Relaxed crystal structures

Li3NiSb4O12 (P1), relaxed in r2SCAN:
{"group": "P1", "cell": {"a": 5.168, "b": 5.512, "c": 7.555, "alpha": 94.91, "beta": 90.03, "gamma": 90.11}, "sites": [["Li", "1a", 0, 0, 0], ["Li", "1a", 0.002, 0.0045, 0.4898], ["Li", "1a", 0.5001, 0.5113, 0.4925], ["Ni", "1a", 0.5009, 0.5412, 0.9829], ["Sb", "1a", 0.0035, 0.4345, 0.2825], ["Sb", "1a", 0.4971, 0.9457, 0.7755], ["Sb", "1a", 0.5006, 0.9411, 0.2851], ["Sb", "1a", 0.9996, 0.4321, 0.7765], ["O", "1a", 0.1433, 0.4079, 0.0336], ["O", "1a", 0.1613, 0.0998, 0.7264], ["O", "1a", 0.1991, 0.7357, 0.3629], ["O", "1a", 0.3058, 0.2388, 0.3635], ["O", "1a", 0.3336, 0.5995, 0.7335], ["O", "1a", 0.3681, 0.8989, 0.0351], ["O", "1a", 0.6378, 0.9136, 0.531], ["O", "1a", 0.6753, 0.6059, 0.2229], ["O", "1a", 0.6882, 0.2473, 0.8653], ["O", "1a", 0.7998, 0.7325, 0.8641], ["O", "1a", 0.8277, 0.1071, 0.2262], ["O", "1a", 0.8644, 0.4162, 0.5308]]}

U6Ni3Cu3Sb8 (C2), relaxed in r2SCAN:
{"group": "C2", "cell": {"a": 13.521, "b": 9.569, "c": 9.535, "beta": 134.74}, "sites": [["U", "2a", 0, 0, 0], ["U", "2b", 0, 0.7626, 0.5], ["U", "4c", 0.1221, 0.3836, 0.3639], ["U", "4c", 0.2422, 0.6304, 0.1137], ["Ni", "2a", 0, 0.5058, 0], ["Ni", "4c", 0.1245, 0.8811, 0.8751], ["Cu", "2b", 0, 0.2561, 0.5], ["Cu", "4c", 0.2498, 0.6302, 0.6238], ["Sb", "4c", 0.0775, 0.0503, 0.4082], ["Sb", "4c", 0.0794, 0.7133, 0.2476], ["Sb", "4c", 0.1709, 0.3014, 0.0892], ["Sb", "4c", 0.1708, 0.4597, 0.752]]}
